Relaxed surfaces of LiEr3Ir2 (P4/mmm)

Miller indices refer to the conventional cell with roughly a = 3.4 Å, c = 10.5 Å. A slab's termination, or an adsorbate's site, needn't be the most stable one. Unless it was free, the lattice is the bulk crystal's, which may come from another functional.

A (103) slab (15 Er, 10 Ir and 5 Li atoms), relaxed in r2SCAN with the first 6 atoms held:
30
Lattice="3.4011 0 0 0 15.0798 0 0 0 25.8447" pbc="T T F"
Er 1.701 0.763 12.649
Li 0 3.574 12.922
Er 1.701 11.114 12.922
Ir 0 13.551 12.852
Ir 0 8.676 12.992
Er 1.701 6.385 13.196
Er 1.701 4.503 7.013
Li 0 7.807 7.576
Er 1.701 0.471 7.847
Ir 0 2.791 8.075
Er 1.701 11.168 8.099
Ir 0 13.324 8.289
Li 0 5.786 9.757
Er 1.701 3.023 10.216
Ir 0 0.733 10.379
Ir 0 10.942 10.468
Er 1.701 13.395 10.487
Er 1.701 8.707 10.637
Er 1.701 13.52 15.207
Er 1.701 8.832 15.357
Ir 0 11.285 15.376
Ir 0 6.415 15.466
Er 1.701 4.124 15.629
Li 0 1.361 16.087
Ir 0 8.903 17.556
Er 1.701 11.059 17.746
Ir 0 4.356 17.77
Er 1.701 6.676 17.998
Li 0 14.42 18.268
Er 1.701 2.644 18.832

A (113) slab (36 Er, 24 Ir and 12 Li atoms), relaxed in r2SCAN with the first 30 atoms held:
72
Lattice="9.6197 0 0 2.4049 13.2419 0 0 0 27.3797" pbc="T T F"
Er 2.405 4.799 11.453
Er 7.215 4.799 11.453
Er 4.81 0.724 11.673
Er 9.62 0.724 11.673
Er 4.81 9.892 11.894
Er 9.62 9.892 11.894
Ir 2.405 2.19 12.625
Ir 7.215 2.19 12.625
Li 4.81 6.69 12.682
Li 9.62 6.69 12.682
Ir 2.405 11.191 12.738
Ir 7.215 11.191 12.738
Er 4.81 3.489 13.469
Er 9.62 3.489 13.469
Er 4.81 12.656 13.69
Er 9.62 12.656 13.69
Er 2.405 8.581 13.91
Er 7.215 8.581 13.91
Ir 4.81 0.879 14.642
Ir 9.62 0.879 14.642
Li 2.405 5.38 14.698
Li 7.215 5.38 14.698
Ir 4.81 9.881 14.754
Ir 9.62 9.881 14.754
Er 2.405 2.179 15.486
Er 7.215 2.179 15.486
Er 2.405 11.346 15.706
Er 7.215 11.346 15.706
Er 4.81 7.271 15.927
Er 9.62 7.271 15.927
Er 9.621 3.192 7.753
Li 4.832 9.396 7.944
Er 4.832 12.783 7.865
Er 9.6 12.758 7.875
Er 4.81 3.854 8.137
Li 9.59 9.333 8.126
Ir 2.167 4.629 8.788
Ir 7.453 4.625 8.788
Ir 4.811 0.629 8.883
Ir 9.62 0.597 8.869
Li 6.433 7.038 9.179
Li 3.172 7.057 9.187
Er 9.618 6.072 9.364
Er 2.429 2.041 9.756
Er 7.192 2.035 9.753
Er 2.416 11.19 9.823
Er 7.202 11.206 9.837
Ir 9.619 3.476 10.66
Ir 4.804 12.472 10.696
Ir 9.624 12.461 10.689
Ir 4.811 3.435 10.787
Ir 7.214 8.635 16.592
Ir 2.405 8.594 16.72
Ir 9.626 12.84 16.684
Ir 4.805 12.852 16.691
Er 4.823 0.864 17.543
Er 9.608 0.88 17.557
Er 4.833 10.036 17.626
Er 9.596 10.029 17.623
Er 2.407 5.999 18.015
Li 5.591 5.032 18.201
Li 8.853 5.013 18.193
Ir 7.214 11.441 18.497
Ir 2.405 11.474 18.51
Ir 4.571 7.446 18.592
Ir 9.857 7.442 18.592
Er 7.215 8.216 19.243
Li 2.435 2.738 19.254
Li 7.193 2.674 19.435
Er 9.598 12.529 19.514
Er 4.83 12.554 19.505
Er 2.404 8.878 19.627

A (102) slab (30 Er, 20 Ir and 10 Li atoms), relaxed in r2SCAN:
60
Lattice="3.4011 0 0 0 26.0433 0 0 0 29.7808" pbc="T T F"
Er 1.701 8.689 7.098
Li 0 2.007 7.537
Er 1.701 22.755 7.981
Ir 0 7.27 8.483
Er 1.701 5.033 8.873
Ir 0 21.284 9.329
Er 1.701 18.953 9.416
Li 0 11.171 9.605
Ir 0 2.992 9.826
Er 1.701 14.745 10.084
Er 1.701 0.879 10.226
Ir 0 16.863 10.173
Li 0 24.077 10.335
Er 1.701 8.157 10.464
Ir 0 5.99 11.267
Er 1.701 21.691 11.454
Er 1.701 3.699 12.005
Ir 0 19.492 11.977
Er 1.701 17.164 12.368
Ir 0 14.72 12.469
Ir 0 1.333 12.569
Er 1.701 12.475 12.674
Li 0 9.56 12.882
Er 1.701 25.187 13.217
Er 1.701 6.634 13.47
Li 0 22.518 13.947
Ir 0 4.476 14.322
Er 1.701 19.789 14.295
Ir 0 17.554 14.818
Er 1.701 2.069 14.89
Er 1.701 15.091 14.89
Ir 0 12.627 14.963
Er 1.701 10.393 15.486
Ir 0 25.705 15.459
Li 0 7.664 15.834
Er 1.701 23.547 16.311
Er 1.701 4.994 16.564
Li 0 20.622 16.899
Er 1.701 17.707 17.107
Ir 0 2.805 17.212
Ir 0 15.461 17.311
Er 1.701 13.018 17.413
Er 1.701 0.439 17.776
Ir 0 10.69 17.804
Er 1.701 8.49 18.327
Ir 0 24.191 18.514
Er 1.701 22.025 19.317
Li 0 6.105 19.446
Er 1.701 3.26 19.555
Ir 0 13.318 19.608
Er 1.701 15.437 19.697
Ir 0 1.146 19.955
Li 0 19.011 20.176
Er 1.701 11.229 20.365
Ir 0 8.898 20.452
Er 1.701 25.149 20.908
Ir 0 22.911 21.298
Er 1.701 7.426 21.8
Li 0 2.132 22.244
Er 1.701 21.493 22.682

A (102) slab (42 Er, 28 Ir and 14 Li atoms), relaxed in r2SCAN:
84
Lattice="3.4011 0 0 0 26.0433 0 0 0 35.5811" pbc="T T F"
Li 0 2.651 7.559
Er 1.701 9.246 7.584
Er 1.701 22.276 7.554
Ir 0 7.779 8.92
Ir 0 20.865 8.944
Er 1.701 5.49 9.143
Er 1.701 18.575 9.156
Ir 0 3.349 9.921
Li 0 24.164 9.878
Li 0 11.178 9.979
Ir 0 16.505 10.022
Er 1.701 14.362 10.121
Er 1.701 1.2 10.188
Er 1.701 8.473 10.972
Er 1.701 21.552 10.997
Ir 0 6.224 11.583
Ir 0 19.318 11.609
Er 1.701 3.874 12.138
Er 1.701 16.956 12.173
Ir 0 14.519 12.506
Ir 0 1.459 12.552
Er 1.701 12.314 12.992
Er 1.701 25.281 13.029
Li 0 9.541 13.505
Li 0 22.543 13.547
Er 1.701 6.697 13.814
Er 1.701 19.757 13.85
Ir 0 4.464 14.477
Ir 0 17.521 14.503
Er 1.701 2.027 14.913
Er 1.701 15.066 14.904
Ir 0 12.707 15.348
Ir 0 25.706 15.368
Er 1.701 10.542 16.007
Er 1.701 23.53 16.028
Li 0 7.712 16.342
Li 0 20.704 16.392
Er 1.701 4.876 16.677
Er 1.701 17.894 16.704
Ir 0 2.653 17.282
Ir 0 15.67 17.285
Er 1.701 0.293 17.791
Er 1.701 13.314 17.791
Ir 0 10.958 18.297
Ir 0 23.975 18.3
Er 1.701 8.735 18.878
Er 1.701 21.752 18.904
Li 0 5.924 19.189
Li 0 18.917 19.239
Er 1.701 3.099 19.553
Er 1.701 16.086 19.575
Ir 0 0.923 20.213
Ir 0 13.921 20.233
Er 1.701 11.562 20.678
Er 1.701 24.601 20.668
Ir 0 9.108 21.078
Ir 0 22.164 21.104
Er 1.701 6.872 21.731
Er 1.701 19.932 21.767
Li 0 4.086 22.035
Li 0 17.088 22.076
Er 1.701 1.347 22.552
Er 1.701 14.315 22.59
Ir 0 25.169 23.029
Ir 0 12.109 23.075
Er 1.701 9.673 23.408
Er 1.701 22.754 23.443
Ir 0 7.31 23.972
Ir 0 20.404 23.999
Er 1.701 5.077 24.584
Er 1.701 18.155 24.61
Er 1.701 25.428 25.393
Er 1.701 12.266 25.46
Ir 0 10.124 25.56
Li 0 15.45 25.602
Li 0 2.464 25.703
Ir 0 23.279 25.66
Er 1.701 8.053 26.425
Er 1.701 21.138 26.438
Ir 0 5.763 26.637
Ir 0 18.849 26.661
Er 1.701 4.353 28.027
Er 1.701 17.383 27.997
Li 0 23.978 28.022

A (105) slab (18 Er, 12 Ir and 6 Li atoms), relaxed in r2SCAN with the first 14 atoms held:
36
Lattice="3.4011 0 0 0 20.3096 0 0 0 26.3793" pbc="T T F"
Er 1.701 6.262 11.301
Er 1.701 14.423 11.359
Ir 0 16.694 11.727
Li 0 8.918 12.26
Er 1.701 19.073 12.26
Ir 0 1.143 12.793
Er 1.701 3.414 13.161
Er 1.701 11.575 13.218
Ir 0 13.846 13.586
Li 0 6.071 14.119
Er 1.701 16.226 14.119
Ir 0 18.605 14.653
Er 1.701 0.566 15.02
Er 1.701 8.728 15.078
Er 1.701 0.035 7.62
Ir 0 2.065 8.324
Li 0 14.203 8.335
Er 1.701 4.327 8.452
Er 1.701 8.558 8.805
Ir 0 6.558 9.166
Er 1.701 17.258 9.481
Ir 0 19.489 9.805
Li 0 11.441 10.078
Er 1.701 1.572 10.472
Ir 0 3.963 10.945
Ir 0 11.026 15.435
Er 1.701 13.418 15.908
Li 0 3.548 16.301
Ir 0 15.81 16.575
Er 1.701 18.041 16.898
Ir 0 8.431 17.213
Er 1.701 6.431 17.575
Er 1.701 10.662 17.928
Li 0 0.786 18.045
Ir 0 12.924 18.055
Er 1.701 14.954 18.759
